Relaxed surfaces of Fe3H3P2O11 (Pbcn)

Miller indices refer to the conventional cell with roughly a = 8.1 Å, b = 9.6 Å, c = 9.9 Å. A slab's termination, or an adsorbate's site, needn't be the most stable one. Unless it was free, the lattice is the bulk crystal's, which may come from another functional.

A (001) slab with OH added as an adsorbate (Fe24H25O89P16, net moment 1 μB), relaxed in r2SCAN+U with the first 48 atoms held:
154
Lattice="-2.0929 12.3104 0 -12.4874 0 0 0 0 24.0614" pbc="T T F"
O -2.923 2.4 5.625
O -10.217 8.566 5.625
H -5.2 0.795 5.716
H -12.501 6.966 5.709
H -9.383 8.201 5.948
H -2.085 2.042 5.95
H -7.681 4.596 5.952
H -2.485 10.755 5.954
O -4.828 4.682 6.116
O -12.123 10.848 6.123
O -11.32 3.891 6.374
O -6.127 10.051 6.373
O -5.46 1.281 6.507
O -12.759 7.448 6.504
O -8.224 5.017 6.628
O -3.031 11.174 6.63
Fe -4.23 2.774 6.808
Fe -11.525 8.937 6.81
O -8.073 0.051 7.023
O -2.877 6.203 7.016
O -12.689 1.762 7.083
O -7.493 7.919 7.081
P -4.185 5.46 7.267
P -11.475 11.621 7.274
P -12.261 3.195 7.404
P -7.066 9.351 7.403
Fe -9.747 4.198 7.543
Fe -4.552 10.354 7.542
O -1.002 4.046 7.77
O -8.294 10.203 7.77
O -10.391 0.303 7.941
O -5.196 6.453 7.929
Fe -6.347 0.192 8.01
Fe -1.153 6.352 8.005
Fe -7.251 6.152 8.067
Fe -14.547 12.309 8.072
O -3.916 4.234 8.22
O -11.207 10.393 8.224
O -3.034 1.906 8.467
O -10.328 8.064 8.464
O -8.733 2.804 8.6
O -11.233 3.203 8.595
O -3.537 8.96 8.6
O -6.035 9.358 8.591
O -9.352 5.77 8.671
O -4.152 11.923 8.675
O -6.358 1.991 8.795
O -13.65 8.145 8.801
O -11.803 6.015 8.688
O -6.604 12.17 8.705
O -6.827 4.44 8.923
O -14.115 10.595 8.922
P -3.239 0.537 9.147
P -10.534 6.692 9.14
P -7.327 3.056 9.279
P -2.131 9.214 9.28
Fe -2.429 3.685 9.388
Fe -9.724 9.834 9.404
Fe -10.326 1.782 9.628
O -1.989 5.549 9.625
Fe -5.115 7.927 9.649
O -9.276 11.7 9.634
O -12.084 0.953 9.75
O -6.875 7.11 9.752
H -12.742 1.583 10.119
H -7.535 7.72 10.146
H -2.631 6.058 10.153
H -9.921 12.215 10.15
H -4.702 3.867 10.504
H -11.99 9.979 10.521
O -3.116 0.657 10.68
O -1.198 2.9 10.697
O -3.926 3.312 10.651
O -10.417 6.8 10.673
O -11.202 9.44 10.664
O -7.473 2.904 10.81
O -8.525 9.046 10.752
O -2.283 9.068 10.812
O -9.361 0.647 10.898
O -10.15 3.285 10.894
O -4.124 6.786 10.925
O -4.961 9.427 10.917
H -10.939 3.827 11.023
H -5.753 9.967 11.036
H -6.513 1.603 11.437
H -8.907 6.07 11.418
H -1.324 7.749 11.419
H -3.715 12.216 11.431
O -5.847 1.001 11.834
O -13.157 7.129 11.806
Fe -4.089 1.835 11.913
O -8.245 5.563 11.923
Fe -11.389 7.94 11.935
O -3.065 11.707 11.951
P -1.07 3.06 12.23
Fe -8.678 3.694 12.156
Fe -3.486 9.822 12.173
P -8.384 9.225 12.28
P -9.491 0.55 12.429
P -4.27 6.656 12.463
O -13.073 4.447 12.593
O -7.896 10.617 12.619
O -12.577 2.002 12.728
O -7.409 8.173 12.781
O -2.469 2.782 12.882
O -5.584 6.029 12.853
O -10.408 11.937 12.908
O -12.857 12.185 12.878
O -3.129 5.724 12.989
O -9.791 8.97 12.96
O -12.29 9.374 12.965
O -9.294 1.921 13.103
O -4.929 3.19 13.072
O -4.071 8.048 13.124
O -10.17 4.254 13.331
O -4.947 10.4 13.373
Fe -6.227 0.013 13.499
Fe -0.106 0.214 13.53
Fe -13.53 6.15 13.47
Fe -7.396 6.372 13.541
O -11.45 6.472 13.613
O -4.189 0.282 13.676
O -7.253 4.035 13.754
O -2.056 10.223 13.801
Fe -10.798 10.355 14.025
P -6.038 3.201 14.188
Fe -3.443 4.056 14.231
P -13.316 9.361 14.159
P -10.437 5.484 14.279
P -5.26 11.611 14.323
O -6.473 1.767 14.505
O -9.126 6.22 14.531
O -13.746 7.931 14.475
O -1.885 0.121 14.569
Fe -10.506 2.804 14.74
Fe -5.247 8.909 14.775
O -9.274 11.169 14.939
O -1.876 5.046 14.965
O -11.778 1.333 15.051
O -6.501 7.439 15.066
H -2.383 1.798 15.191
O -12.37 10.053 15.191
O -5.176 3.926 15.263
O -11.081 4.71 15.433
O -5.857 10.821 15.486
H -8.371 2.052 15.619
O -2.674 2.674 15.571
H -3.102 8.189 15.619
H -8.72 10.737 15.6
H -1.348 4.747 15.716
H -6.252 6.933 15.849
H -11.525 0.857 15.852
O -9.216 2.403 15.933
O -3.936 8.546 15.957

A (001) slab with OH added as an adsorbate (Fe24H25O89P16, net moment 1 μB), relaxed in r2SCAN+U with the first 48 atoms held:
154
Lattice="-2.0929 12.3104 0 -12.4874 0 0 0 0 24.0614" pbc="T T F"
O -2.923 2.4 5.625
O -10.217 8.566 5.625
H -5.2 0.795 5.716
H -12.501 6.966 5.709
H -9.383 8.201 5.948
H -2.085 2.042 5.95
H -7.681 4.596 5.952
H -2.485 10.755 5.954
O -4.828 4.682 6.116
O -12.123 10.848 6.123
O -11.32 3.891 6.374
O -6.127 10.051 6.373
O -5.46 1.281 6.507
O -12.759 7.448 6.504
O -8.224 5.017 6.628
O -3.031 11.174 6.63
Fe -4.23 2.774 6.808
Fe -11.525 8.937 6.81
O -8.073 0.051 7.023
O -2.877 6.203 7.016
O -12.689 1.762 7.083
O -7.493 7.919 7.081
P -4.185 5.46 7.267
P -11.475 11.621 7.274
P -12.261 3.195 7.404
P -7.066 9.351 7.403
Fe -9.747 4.198 7.543
Fe -4.552 10.354 7.542
O -1.002 4.046 7.77
O -8.294 10.203 7.77
O -10.391 0.303 7.941
O -5.196 6.453 7.929
Fe -6.347 0.192 8.01
Fe -1.153 6.352 8.005
Fe -7.251 6.152 8.067
Fe -14.547 12.309 8.072
O -3.916 4.234 8.22
O -11.207 10.393 8.224
O -3.034 1.906 8.467
O -10.328 8.064 8.464
O -8.733 2.804 8.6
O -11.233 3.203 8.595
O -3.537 8.96 8.6
O -6.035 9.358 8.591
O -9.352 5.77 8.671
O -4.152 11.923 8.675
O -6.358 1.991 8.795
O -13.65 8.145 8.801
O -11.803 6.015 8.686
O -6.604 12.17 8.705
O -6.826 4.44 8.925
O -14.115 10.595 8.92
P -3.239 0.537 9.147
P -10.534 6.692 9.139
P -7.327 3.056 9.28
P -2.131 9.214 9.28
Fe -2.428 3.685 9.388
Fe -9.724 9.831 9.406
Fe -10.326 1.778 9.626
O -1.989 5.549 9.625
Fe -5.116 7.925 9.645
O -9.275 11.698 9.635
O -12.086 0.953 9.751
O -6.876 7.11 9.751
H -12.744 1.581 10.121
H -7.536 7.719 10.147
H -9.922 12.212 10.15
H -2.631 6.059 10.152
H -4.702 3.873 10.505
H -11.988 9.98 10.526
O -3.118 0.658 10.68
O -1.201 2.896 10.699
O -3.925 3.317 10.652
O -10.42 6.799 10.672
O -11.201 9.438 10.665
O -7.476 2.902 10.81
O -8.526 9.036 10.756
O -2.283 9.071 10.812
O -9.359 0.646 10.895
O -10.153 3.283 10.891
O -4.119 6.789 10.916
O -4.964 9.424 10.914
H -10.941 3.828 11.012
H -5.755 9.966 11.031
H -6.507 1.595 11.432
H -8.914 6.071 11.422
H -1.325 7.752 11.418
H -3.72 12.216 11.434
O -5.84 0.997 11.833
O -13.16 7.129 11.804
Fe -4.089 1.839 11.911
O -8.251 5.562 11.922
Fe -11.393 7.938 11.936
O -3.071 11.706 11.952
P -1.071 3.057 12.232
Fe -8.685 3.693 12.154
Fe -3.491 9.821 12.172
P -8.386 9.221 12.284
P -9.491 0.549 12.427
P -4.273 6.655 12.452
O -13.08 4.446 12.594
O -7.9 10.615 12.614
O -12.58 2 12.732
O -5.589 6.026 12.832
O -7.41 8.173 12.796
O -2.473 2.777 12.883
O -10.409 11.938 12.91
O -12.859 12.183 12.871
O -3.133 5.723 12.979
O -9.793 8.966 12.963
O -12.294 9.376 12.963
O -9.295 1.921 13.099
O -4.933 3.193 13.07
O -4.077 8.045 13.117
O -10.176 4.25 13.328
O -4.957 10.393 13.369
Fe -6.226 0.01 13.5
Fe -0.109 0.206 13.534
Fe -1.049 6.154 13.47
Fe -7.399 6.361 13.543
O -11.455 6.47 13.608
O -4.196 0.276 13.691
O -7.253 4.045 13.761
O -2.059 10.229 13.802
Fe -10.798 10.353 14.026
P -6.04 3.201 14.186
Fe -3.438 4.064 14.223
P -13.319 9.366 14.157
P -10.444 5.482 14.276
P -5.266 11.596 14.327
O -6.481 1.769 14.497
O -9.133 6.216 14.529
O -13.752 7.936 14.471
O -1.893 0.106 14.576
Fe -10.516 2.8 14.736
Fe -5.253 8.893 14.767
O -9.271 11.164 14.939
O -1.884 5.061 14.962
O -11.774 1.319 15.051
O -6.495 7.413 15.065
H -2.522 1.761 15.203
O -12.374 10.057 15.189
O -5.176 3.921 15.266
O -11.093 4.707 15.427
O -5.865 10.8 15.484
H -8.382 2.048 15.607
O -2.769 2.656 15.567
H -3.108 8.172 15.616
H -8.721 10.734 15.604
H -1.336 4.746 15.691
H -11.517 0.843 15.85
H -6.232 6.907 15.843
O -9.221 2.405 15.929
O -3.942 8.529 15.95

A (001) slab with OH added as an adsorbate (Fe24H25O89P16, net moment 1 μB), relaxed in r2SCAN+U with the first 48 atoms held:
154
Lattice="-2.0929 12.3104 0 -12.4874 0 0 0 0 24.0614" pbc="T T F"
O -2.923 2.4 5.625
O -10.217 8.566 5.625
H -5.2 0.795 5.716
H -12.501 6.966 5.709
H -9.383 8.201 5.948
H -2.085 2.042 5.95
H -7.681 4.596 5.952
H -2.485 10.755 5.954
O -4.828 4.682 6.116
O -12.123 10.848 6.123
O -11.32 3.891 6.374
O -6.127 10.051 6.373
O -5.46 1.281 6.507
O -12.759 7.448 6.504
O -8.224 5.017 6.628
O -3.031 11.174 6.63
Fe -4.23 2.774 6.808
Fe -11.525 8.937 6.81
O -8.073 0.051 7.023
O -2.877 6.203 7.016
O -12.689 1.762 7.083
O -7.493 7.919 7.081
P -4.185 5.46 7.267
P -11.475 11.621 7.274
P -12.261 3.195 7.404
P -7.066 9.351 7.403
Fe -9.747 4.198 7.543
Fe -4.552 10.354 7.542
O -1.002 4.046 7.77
O -8.294 10.203 7.77
O -10.391 0.303 7.941
O -5.196 6.453 7.929
Fe -6.347 0.192 8.01
Fe -1.153 6.352 8.005
Fe -7.251 6.152 8.067
Fe -14.547 12.309 8.072
O -3.916 4.234 8.22
O -11.207 10.393 8.224
O -3.034 1.906 8.467
O -10.328 8.064 8.464
O -8.733 2.804 8.6
O -11.233 3.203 8.595
O -3.537 8.96 8.6
O -6.035 9.358 8.591
O -9.352 5.77 8.671
O -4.152 11.923 8.675
O -6.358 1.991 8.795
O -13.65 8.145 8.801
O -11.802 6.013 8.68
O -6.603 12.169 8.703
O -6.825 4.44 8.914
O -14.114 10.595 8.918
P -3.24 0.537 9.147
P -10.536 6.692 9.137
P -7.325 3.059 9.277
P -2.131 9.215 9.279
Fe -2.434 3.682 9.398
Fe -9.725 9.829 9.409
Fe -10.321 1.778 9.62
O -1.987 5.544 9.626
Fe -5.115 7.918 9.634
O -9.27 11.694 9.634
O -12.082 0.952 9.752
O -6.876 7.108 9.751
H -12.739 1.573 10.132
H -2.628 6.058 10.152
H -7.535 7.713 10.154
H -9.913 12.212 10.151
H -11.988 9.984 10.531
H -4.677 3.89 10.581
O -3.121 0.657 10.68
O -1.198 2.907 10.727
O -3.92 3.297 10.666
O -10.432 6.798 10.671
O -11.204 9.437 10.666
O -7.474 2.915 10.807
O -8.529 9.033 10.765
O -2.282 9.072 10.811
O -9.335 0.652 10.879
O -10.155 3.278 10.887
O -4.109 6.786 10.901
O -4.968 9.416 10.905
H -10.936 3.837 10.982
H -5.759 9.957 11.017
H -6.527 1.624 11.433
H -8.951 6.08 11.421
H -1.335 7.754 11.422
H -3.73 12.213 11.43
O -5.87 1.013 11.833
O -13.173 7.131 11.813
Fe -4.105 1.811 11.93
O -8.275 5.576 11.912
Fe -11.402 7.938 11.941
O -3.075 11.7 11.938
Fe -8.688 3.702 12.151
Fe -3.499 9.817 12.161
P -1.053 3.06 12.258
P -8.392 9.229 12.293
P -9.488 0.55 12.409
P -4.288 6.65 12.435
O -13.081 4.447 12.639
O -7.918 10.629 12.616
O -12.568 2 12.756
O -5.617 6.034 12.784
O -7.415 8.19 12.82
O -12.859 12.174 12.821
O -2.464 2.773 12.903
O -10.41 11.941 12.908
O -3.162 5.707 12.971
O -9.801 8.969 12.969
O -12.297 9.382 12.965
O -9.304 1.918 13.089
O -4.914 3.197 13.078
O -4.085 8.036 13.106
O -10.189 4.249 13.318
O -4.969 10.384 13.349
Fe -6.246 0.031 13.504
Fe -0.093 0.175 13.524
Fe -1.061 6.169 13.487
Fe -7.413 6.356 13.536
O -4.2 0.277 13.637
O -11.465 6.474 13.61
O -7.26 4.048 13.719
O -2.059 10.25 13.799
Fe -10.797 10.359 14.027
P -6.038 3.233 14.184
Fe -3.44 4.077 14.243
P -13.321 9.383 14.158
P -10.458 5.474 14.272
P -5.286 11.594 14.294
O -1.905 0.094 14.547
O -6.469 1.798 14.507
O -9.146 6.205 14.53
O -13.762 7.958 14.475
Fe -10.532 2.786 14.719
Fe -5.284 8.888 14.743
O -9.28 11.184 14.944
O -11.742 1.261 15.038
H -2.385 1.685 14.994
O -1.936 5.134 14.983
O -6.49 7.383 15.056
O -5.2 4.003 15.238
O -12.377 10.079 15.187
O -2.626 2.6 15.317
O -11.118 4.695 15.414
O -5.907 10.812 15.447
H -8.383 2.069 15.591
H -1.357 4.681 15.61
H -3.137 8.191 15.613
H -8.725 10.763 15.611
H -11.46 0.78 15.825
H -6.195 6.862 15.812
O -9.226 2.422 15.909
O -3.968 8.567 15.933

A (001) slab with O added as an adsorbate (Fe24H24O89P16, net moment 4 μB), relaxed in r2SCAN+U with the first 48 atoms held:
153
Lattice="-2.0929 12.3104 0 -12.4874 0 0 0 0 24.0614" pbc="T T F"
O -2.923 2.4 5.625
O -10.217 8.566 5.625
H -5.2 0.795 5.716
H -12.501 6.966 5.709
H -9.383 8.201 5.948
H -2.085 2.042 5.95
H -7.681 4.596 5.952
H -2.485 10.755 5.954
O -4.828 4.682 6.116
O -12.123 10.848 6.123
O -11.32 3.891 6.374
O -6.127 10.051 6.373
O -5.46 1.281 6.507
O -12.759 7.448 6.504
O -8.224 5.017 6.628
O -3.031 11.174 6.63
Fe -4.23 2.774 6.808
Fe -11.525 8.937 6.81
O -8.073 0.051 7.023
O -2.877 6.203 7.016
O -12.689 1.762 7.083
O -7.493 7.919 7.081
P -4.185 5.46 7.267
P -11.475 11.621 7.274
P -12.261 3.195 7.404
P -7.066 9.351 7.403
Fe -9.747 4.198 7.543
Fe -4.552 10.354 7.542
O -1.002 4.046 7.77
O -8.294 10.203 7.77
O -10.391 0.303 7.941
O -5.196 6.453 7.929
Fe -6.347 0.192 8.01
Fe -1.153 6.352 8.005
Fe -7.251 6.152 8.067
Fe -14.547 12.309 8.072
O -3.916 4.234 8.22
O -11.207 10.393 8.224
O -3.034 1.906 8.467
O -10.328 8.064 8.464
O -8.733 2.804 8.6
O -11.233 3.203 8.595
O -3.537 8.96 8.6
O -6.035 9.358 8.591
O -9.352 5.77 8.671
O -4.152 11.923 8.675
O -6.358 1.991 8.795
O -13.65 8.145 8.801
O -11.804 6.019 8.698
O -6.606 12.175 8.73
O -6.821 4.439 8.914
O -14.116 10.595 8.924
P -10.53 6.693 9.138
P -3.238 0.542 9.168
P -7.327 3.057 9.268
P -2.131 9.213 9.279
Fe -2.458 3.684 9.413
Fe -9.709 9.84 9.383
Fe -10.328 1.78 9.63
O -1.996 5.544 9.626
Fe -5.114 7.923 9.648
O -9.269 11.707 9.64
O -12.085 0.951 9.749
O -6.873 7.106 9.748
H -12.75 1.569 10.12
H -7.535 7.725 10.127
H -9.934 12.215 10.139
H -2.636 6.057 10.154
H -4.757 3.795 10.505
H -11.964 9.997 10.514
O -3.111 0.684 10.7
O -1.229 2.878 10.698
O -10.392 6.801 10.668
O -8.507 9.024 10.713
O -11.171 9.465 10.655
O -7.464 2.9 10.796
O -3.938 3.351 10.763
O -2.274 9.052 10.81
O -9.35 0.639 10.886
O -10.142 3.282 10.89
O -4.14 6.764 10.921
O -4.944 9.411 10.916
H -10.927 3.827 11.032
H -5.735 9.946 11.063
H -6.458 1.693 11.437
H -8.881 6.077 11.407
H -13.76 7.78 11.383
H -3.706 12.193 11.421
O -13.098 7.151 11.747
O -5.789 1.124 11.882
O -8.217 5.574 11.912
Fe -11.337 7.963 11.913
O -3.044 11.686 11.926
Fe -4.02 1.86 12.034
Fe -8.659 3.689 12.137
P -1.005 3.082 12.212
P -8.351 9.228 12.235
Fe -3.464 9.808 12.179
P -9.485 0.53 12.418
O -12.96 4.465 12.495
P -4.252 6.629 12.459
O -7.866 10.632 12.529
O -12.55 1.995 12.697
O -7.358 8.193 12.743
O -2.396 2.873 12.942
O -3.059 5.713 12.927
O -5.542 5.975 12.891
O -9.742 8.968 12.935
O -10.39 11.928 12.895
O -12.846 12.15 12.853
O -12.247 9.375 12.954
O -9.31 1.902 13.093
O -4.049 8.013 13.124
O -10.138 4.249 13.312
Fe -13.421 6.177 13.404
O -4.945 10.365 13.353
Fe -0.096 0.2 13.523
O -4.789 3.185 13.505
Fe -7.371 6.404 13.509
Fe -8.287 12.294 13.46
O -4.129 0.278 13.626
O -7.25 3.899 13.598
O -11.379 6.484 13.584
O -2.03 10.195 13.779
Fe -10.769 10.346 14.018
P -13.282 9.352 14.14
Fe -3.254 4.166 14.169
P -6.152 3.106 14.312
P -10.392 5.476 14.261
P -5.21 11.602 14.296
O -13.695 7.914 14.438
O -1.81 0.043 14.529
O -6.541 1.637 14.484
O -9.07 6.194 14.524
Fe -10.462 2.782 14.717
Fe -5.234 8.915 14.775
O -1.691 5.035 14.858
O -9.212 11.107 14.9
O -11.729 1.322 15.021
O -6.501 7.455 15.046
O -12.347 10.047 15.177
H -1.08 4.523 15.404
O -11.06 4.71 15.406
O -5.844 10.833 15.455
H -3.103 8.16 15.644
H -8.653 10.676 15.557
H -8.411 1.92 15.695
O -5.882 3.796 15.673
O -3.937 4.184 15.689
H -6.286 6.945 15.837
H -11.548 0.874 15.855
O -9.188 2.437 15.944
O -3.925 8.557 15.961

A (001) slab with O added as an adsorbate (Fe24H24O89P16), relaxed in r2SCAN+U with the first 48 atoms held:
153
Lattice="-2.0929 12.3104 0 -12.4874 0 0 0 0 24.0614" pbc="T T F"
O -2.923 2.4 5.625
O -10.217 8.566 5.625
H -5.2 0.795 5.716
H -12.501 6.966 5.709
H -9.383 8.201 5.948
H -2.085 2.042 5.95
H -7.681 4.596 5.952
H -2.485 10.755 5.954
O -4.828 4.682 6.116
O -12.123 10.848 6.123
O -11.32 3.891 6.374
O -6.127 10.051 6.373
O -5.46 1.281 6.507
O -12.759 7.448 6.504
O -8.224 5.017 6.628
O -3.031 11.174 6.63
Fe -4.23 2.774 6.808
Fe -11.525 8.937 6.81
O -8.073 0.051 7.023
O -2.877 6.203 7.016
O -12.689 1.762 7.083
O -7.493 7.919 7.081
P -4.185 5.46 7.267
P -11.475 11.621 7.274
P -12.261 3.195 7.404
P -7.066 9.351 7.403
Fe -9.747 4.198 7.543
Fe -4.552 10.354 7.542
O -1.002 4.046 7.77
O -8.294 10.203 7.77
O -10.391 0.303 7.941
O -5.196 6.453 7.929
Fe -6.347 0.192 8.01
Fe -1.153 6.352 8.005
Fe -7.251 6.152 8.067
Fe -14.547 12.309 8.072
O -3.916 4.234 8.22
O -11.207 10.393 8.224
O -3.034 1.906 8.467
O -10.328 8.064 8.464
O -8.733 2.804 8.6
O -11.233 3.203 8.595
O -3.537 8.96 8.6
O -6.035 9.358 8.591
O -9.352 5.77 8.671
O -4.152 11.923 8.675
O -6.358 1.991 8.795
O -13.65 8.145 8.801
O -11.803 6.014 8.685
O -6.606 12.173 8.716
O -6.825 4.44 8.921
O -14.117 10.595 8.928
P -10.535 6.692 9.136
P -3.238 0.539 9.154
P -7.327 3.057 9.276
P -2.131 9.212 9.282
Fe -2.439 3.683 9.402
Fe -9.723 9.836 9.399
Fe -10.327 1.775 9.624
O -1.992 5.548 9.624
Fe -5.112 7.921 9.636
O -9.276 11.703 9.638
O -12.089 0.957 9.749
O -6.876 7.112 9.75
H -12.743 1.586 10.124
H -2.64 6.058 10.146
H -7.533 7.729 10.138
H -9.927 12.215 10.15
H -4.704 3.849 10.545
H -11.99 9.987 10.518
O -3.105 0.663 10.685
O -1.192 2.92 10.714
O -3.919 3.304 10.685
O -10.422 6.8 10.67
O -8.525 9.039 10.744
O -11.203 9.444 10.655
O -7.477 2.907 10.807
O -2.279 9.053 10.812
O -9.363 0.649 10.899
O -10.157 3.288 10.883
O -4.13 6.767 10.906
O -4.948 9.406 10.913
H -10.947 3.832 10.995
H -5.739 9.943 11.05
H -6.486 1.645 11.444
H -8.931 6.078 11.407
H -1.328 7.745 11.411
H -3.695 12.192 11.421
O -13.159 7.124 11.797
O -5.822 1.063 11.874
O -8.266 5.575 11.913
Fe -11.388 7.947 11.926
O -3.042 11.684 11.937
Fe -4.036 1.825 11.974
Fe -8.698 3.699 12.138
P -1.053 3.057 12.248
Fe -3.476 9.81 12.182
P -8.387 9.242 12.269
P -9.492 0.549 12.432
P -4.3 6.64 12.439
O -13.063 4.444 12.631
O -7.9 10.64 12.581
O -12.554 1.998 12.72
O -5.622 6.027 12.816
O -7.408 8.2 12.789
O -2.446 2.78 12.911
O -10.398 11.951 12.912
O -12.849 12.169 12.881
O -3.17 5.673 12.953
O -9.788 8.985 12.952
O -12.284 9.364 12.964
O -9.301 1.925 13.101
O -4.887 3.249 13.142
O -4.066 8.012 13.115
O -10.174 4.256 13.325
O -4.964 10.366 13.349
Fe -6.193 0.015 13.504
Fe -0.113 0.208 13.541
Fe -13.498 6.162 13.462
Fe -7.42 6.396 13.526
O -4.149 0.276 13.632
O -11.441 6.48 13.596
O -7.273 4.021 13.717
O -2.055 10.186 13.796
Fe -10.796 10.367 14.024
P -6.062 3.216 14.196
Fe -3.428 4.126 14.194
P -13.308 9.345 14.157
P -10.441 5.484 14.273
P -5.229 11.601 14.299
O -1.825 0.03 14.537
O -6.437 1.781 14.529
O -9.13 6.22 14.529
O -13.723 7.908 14.476
Fe -10.507 2.8 14.736
Fe -5.267 8.912 14.763
O -1.965 5.075 14.949
O -9.25 11.17 14.928
O -11.745 1.319 15.043
O -6.51 7.427 15.052
O -12.367 10.044 15.187
O -5.331 4.071 15.304
O -3.439 2.954 15.439
O -11.098 4.718 15.42
O -5.865 10.822 15.453
H -8.38 2.053 15.636
H -3.131 8.178 15.63
H -8.707 10.751 15.607
H -1.489 4.621 15.657
H -6.24 6.913 15.823
H -11.55 0.869 15.874
O -9.204 2.455 15.939
O -3.967 8.54 15.955

A (001) slab with O added as an adsorbate (Fe24H24O89P16, net moment 2 μB), relaxed in r2SCAN+U with the first 48 atoms held:
153
Lattice="-2.0929 12.3104 0 -12.4874 0 0 0 0 24.0614" pbc="T T F"
O -2.923 2.4 5.625
O -10.217 8.566 5.625
H -5.2 0.795 5.716
H -12.501 6.966 5.709
H -9.383 8.201 5.948
H -2.085 2.042 5.95
H -7.681 4.596 5.952
H -2.485 10.755 5.954
O -4.828 4.682 6.116
O -12.123 10.848 6.123
O -11.32 3.891 6.374
O -6.127 10.051 6.373
O -5.46 1.281 6.507
O -12.759 7.448 6.504
O -8.224 5.017 6.628
O -3.031 11.174 6.63
Fe -4.23 2.774 6.808
Fe -11.525 8.937 6.81
O -8.073 0.051 7.023
O -2.877 6.203 7.016
O -12.689 1.762 7.083
O -7.493 7.919 7.081
P -4.185 5.46 7.267
P -11.475 11.621 7.274
P -12.261 3.195 7.404
P -7.066 9.351 7.403
Fe -9.747 4.198 7.543
Fe -4.552 10.354 7.542
O -1.002 4.046 7.77
O -8.294 10.203 7.77
O -10.391 0.303 7.941
O -5.196 6.453 7.929
Fe -6.347 0.192 8.01
Fe -1.153 6.352 8.005
Fe -7.251 6.152 8.067
Fe -14.547 12.309 8.072
O -3.916 4.234 8.22
O -11.207 10.393 8.224
O -3.034 1.906 8.467
O -10.328 8.064 8.464
O -8.733 2.804 8.6
O -11.233 3.203 8.595
O -3.537 8.96 8.6
O -6.035 9.358 8.591
O -9.352 5.77 8.671
O -4.152 11.923 8.675
O -6.358 1.991 8.795
O -13.65 8.145 8.801
O -11.804 6.017 8.694
O -6.605 12.174 8.725
O -6.823 4.439 8.916
O -14.117 10.595 8.928
P -10.532 6.693 9.137
P -3.237 0.54 9.162
P -7.327 3.057 9.272
P -2.131 9.212 9.281
Fe -2.451 3.684 9.412
Fe -9.713 9.84 9.387
Fe -10.328 1.779 9.629
O -1.995 5.546 9.627
Fe -5.117 7.924 9.644
O -9.272 11.707 9.64
O -12.087 0.953 9.748
O -6.878 7.108 9.747
H -12.749 1.575 10.119
H -2.643 6.057 10.148
H -7.538 7.726 10.128
H -9.933 12.216 10.142
H -4.735 3.809 10.525
H -11.971 9.996 10.517
O -3.106 0.674 10.693
O -1.213 2.891 10.706
O -3.922 3.337 10.747
O -10.401 6.802 10.668
O -8.513 9.032 10.72
O -11.18 9.46 10.656
O -7.468 2.903 10.801
O -2.276 9.048 10.811
O -9.356 0.642 10.891
O -10.145 3.286 10.884
O -4.146 6.765 10.911
O -4.947 9.413 10.914
H -10.933 3.827 11.021
H -5.735 9.954 11.049
H -6.459 1.684 11.437
H -8.893 6.075 11.405
H -13.779 7.764 11.391
H -3.692 12.192 11.418
O -13.116 7.14 11.763
O -5.791 1.113 11.878
O -8.231 5.573 11.913
Fe -11.35 7.96 11.916
O -3.037 11.683 11.93
Fe -4.014 1.84 12.015
Fe -8.673 3.691 12.141
P -1.021 3.051 12.231
P -8.359 9.236 12.243
Fe -3.47 9.808 12.179
P -9.484 0.536 12.424
P -4.266 6.636 12.449
O -7.874 10.638 12.543
O -13.022 4.444 12.568
O -12.525 1.99 12.696
O -7.37 8.199 12.754
O -2.404 2.779 12.94
O -3.098 5.698 12.926
O -5.566 5.998 12.875
O -9.754 8.976 12.938
O -10.384 11.938 12.897
O -12.838 12.148 12.869
O -12.258 9.369 12.956
O -9.308 1.909 13.097
O -4.052 8.016 13.116
O -10.158 4.254 13.313
O -4.836 3.261 13.379
Fe -13.445 6.172 13.417
O -4.951 10.368 13.35
Fe -0.095 0.199 13.53
Fe -7.387 6.406 13.513
Fe -8.285 12.308 13.472
O -4.13 0.284 13.624
O -7.287 3.932 13.65
O -11.404 6.483 13.585
O -2.035 10.19 13.786
Fe -10.775 10.355 14.015
P -13.287 9.348 14.146
Fe -3.311 4.134 14.181
P -6.14 3.147 14.296
P -10.409 5.482 14.264
P -5.213 11.606 14.295
O -1.809 0.036 14.53
O -6.497 1.677 14.488
O -9.093 6.211 14.518
O -13.703 7.909 14.45
Fe -10.486 2.794 14.724
Fe -5.252 8.92 14.77
O -1.832 5.071 14.893
O -9.224 11.129 14.907
O -11.732 1.318 15.027
O -6.512 7.454 15.049
O -12.348 10.042 15.18
O -11.068 4.722 15.415
O -5.853 10.836 15.451
O -3.715 3.448 15.634
O -5.754 3.917 15.58
H -3.11 8.182 15.616
H -8.672 10.704 15.573
H -8.41 1.962 15.682
H -1.395 4.724 15.681
H -6.278 6.939 15.831
H -11.548 0.872 15.862
O -9.197 2.457 15.941
O -3.941 8.547 15.949
